Relaxed crystal structures

LaRuSb2 (P4/nmm), relaxed in r2SCAN+rVV10:
{"group": "P4/nmm", "origin": 2, "cell": {"a": 4.428, "c": 10.21}, "sites": [["La", "2c", 0.25, 0.25, 0.2482], ["Ru", "2a", 0.75, 0.25, 0], ["Sb", "2b", 0.75, 0.25, 0.5], ["Sb", "2c", 0.25, 0.25, 0.8644]]}

Ho4OsTe (Pnma), relaxed in r2SCAN+rVV10:
{"group": "Pnma", "cell": {"a": 7.915, "b": 4.037, "c": 19.111}, "sites": [["Ho", "4c", -0.0001, 0.25, 0.0667], ["Ho", "4c", 0.3598, 0.25, 0.9545], ["Ho", "4c", 0.3624, 0.25, 0.1432], ["Ho", "4c", 0.4498, 0.25, 0.7118], ["Os", "4c", 0.2467, 0.25, 0.5516], ["Te", "4c", 0.2454, 0.25, 0.3073]]}

Ho4OsTe (P21/m), relaxed in r2SCAN+rVV10:
{"group": "P2_1/m", "cell": {"a": 8.01, "b": 4.032, "c": 9.558, "beta": 92.52}, "sites": [["Os", "2e", 0.2324, 0.25, 0.1424], ["Te", "2e", 0.7639, 0.25, 0.3699], ["Ho", "2e", 0.8521, 0.25, 0.0554], ["Ho", "2e", 0.3729, 0.25, 0.4154], ["Ho", "2e", 0.5027, 0.25, 0.8425], ["Ho", "2e", 0.9384, 0.25, 0.6977]]}

TaRuSb (F-43m), relaxed in r2SCANh:
{"group": "F-43m", "cell": {"a": 6.135}, "sites": [["Ta", "4a", 0, 0, 0], ["Ru", "4c", 0.25, 0.25, 0.25], ["Sb", "4b", 0.5, 0.5, 0.5]]}

Ba2GeAs2 (P21/c), relaxed in r2SCAN+rVV10:
{"group": "P2_1/c", "cell": {"a": 8.743, "b": 9.69, "c": 7.662, "beta": 106.04}, "sites": [["Ba", "4e", 0.0034, 0.1418, 0.2577], ["Ba", "4e", 0.4824, 0.6625, 0.1022], ["Ge", "4e", 0.3604, 0.0318, 0.9756], ["As", "4e", 0.2363, 0.6003, 0.6637], ["As", "4e", 0.2436, 0.099, 0.6671]]}

Ba2GeSb2 (P21/c), relaxed in r2SCAN+rVV10:
{"group": "P2_1/c", "cell": {"a": 9.227, "b": 10.134, "c": 8.077, "beta": 106.13}, "sites": [["Ba", "4e", -0.007, 0.1407, 0.2503], ["Ba", "4e", 0.4875, 0.6617, 0.1089], ["Ge", "4e", 0.3686, 0.0333, 0.9772], ["Sb", "4e", 0.2394, 0.5992, 0.6745], ["Sb", "4e", 0.2444, 0.1047, 0.6601]]}

Ba2SnAs2 (P21/c), relaxed in r2SCAN+rVV10:
{"group": "P2_1/c", "cell": {"a": 8.941, "b": 9.793, "c": 7.848, "beta": 105.08}, "sites": [["Ba", "4e", 0.0087, 0.1351, 0.2576], ["Ba", "4e", 0.4571, 0.6586, 0.0885], ["Sn", "4e", 0.3481, 0.0541, 0.9885], ["As", "4e", 0.2202, 0.6135, 0.6629], ["As", "4e", 0.2428, 0.1141, 0.6568]]}

K2AgAs (Cmcm), relaxed in r2SCAN+rVV10:
{"group": "Cmcm", "cell": {"a": 9.894, "b": 7.873, "c": 5.949}, "sites": [["K", "8g", 0.1713, 0.3577, 0.25], ["Ag", "4a", 0, 0, 0], ["As", "4c", 0, 0.7391, 0.25]]}

Ho4OsGe (Pnma), relaxed in r2SCAN+rVV10:
{"group": "Pnma", "cell": {"a": 7.63, "b": 4.31, "c": 17.493}, "sites": [["Ho", "4c", -0.0095, 0.25, 0.0678], ["Ho", "4c", 0.3509, 0.25, 0.9469], ["Ho", "4c", 0.383, 0.25, 0.147], ["Ho", "4c", 0.4519, 0.25, 0.7184], ["Os", "4c", 0.2575, 0.25, 0.566], ["Ge", "4c", 0.2485, 0.25, 0.306]]}
